Computed properties of HfTi3CN3 (Pm-3m)

This crystal was modelled from HfZr3CN3 (Pm-3m; itself a constructed crystal) by replacing Zr by Ti.

PBEsol: plane-wave DFT, gave the structure
PET-OMAD-S: machine-learned potential, relaxed for itself
r2SCAN: meta-GGA DFT, relaxed for itself

Computing times, on virtual CPUs of a shared AMD EPYC server
Method | k-points | One run
PBEsol | 8×8×8 | 16 s on 1 CPU
r2SCAN | 8×8×8 | 26 s on 1 CPU
HSE06 | 7×7×7 | 48 s on 4 CPUs
HSE03 | 7×7×7 | 42 s on 4 CPUs
PET-OMAD-S | n/a | under 1 s on 1 CPU
PBEsol+DMFT (w2dynamics) | 16×16×16 | not given
One run is the wall time to compute the 8-atom cell from scratch, at fixed geometry with those k-points, plus any analysis of its bands, orbitals and charges, which differs between methods. DMFT's k-points and times are for primitive cells, which can have fewer atoms, and one run covers its bands and all the iterations of its loop.

The formation energy's elemental references include diamond-cubic C. The resistivity is only the part that phonons cause in a perfect, ordered crystal, by the Boltzmann equation with harmonic phonons and no thermal expansion. In tests, half of 74 compounds measured 1.1 to 2 times r2SCAN's value, or 1.2 to 2.1 times PBEsol's, in part from their defects. A quarter measured more, carbides often several times as much, and a few about a third less than was computed. Spin-orbit coupling is left out, and can matter with Hf: in tests with Ta, W, Re, Ir and Pt, leaving it out put the resistivity 4 to 36% low.

The crystal is cubic, Pm-3m (No. 221), with a = 4.315 Å. Its sites are C 1b (1/2, 1/2, 1/2); N 3d (0, 0, 1/2); Ti 3c (0, 1/2, 1/2); Hf 1a (0, 0, 0).

Property | Method and value
Formation energy (eV/atom) | PBEsol gives −1.678, PET-OMAD-S gives −1.725, r2SCAN gives −1.731
Volume per atom (Å³) | PBEsol gives 10.04, PET-OMAD-S gives 10.04, r2SCAN gives 10.24
Resistivity from phonons at 300 K (mean over directions), in μΩ cm | PBEsol gives 15.3, r2SCAN gives 17.6
Bulk modulus (GPa) | PBEsol gives 286, PET-OMAD-S gives 251

It has no band gap in PBEsol, and the states at the Fermi level are mainly Ti d. It has none in HSE06 or HSE03 either. Dynamical mean-field theory (PBEsol+DMFT in w2dynamics; U = 4.6 eV and J = 0.57 eV on Ti d; a static U of 6 eV on N p) describes the paramagnet at 600 K. Such results depend on U and J, and some true Mott insulators stay metals. The paramagnet is a Fermi liquid. It has a mass enhancement of 1.1 and no large unscreened d moment.

At 0 K, PBEsol finds no imaginary vibration in a supercell of 216 atoms.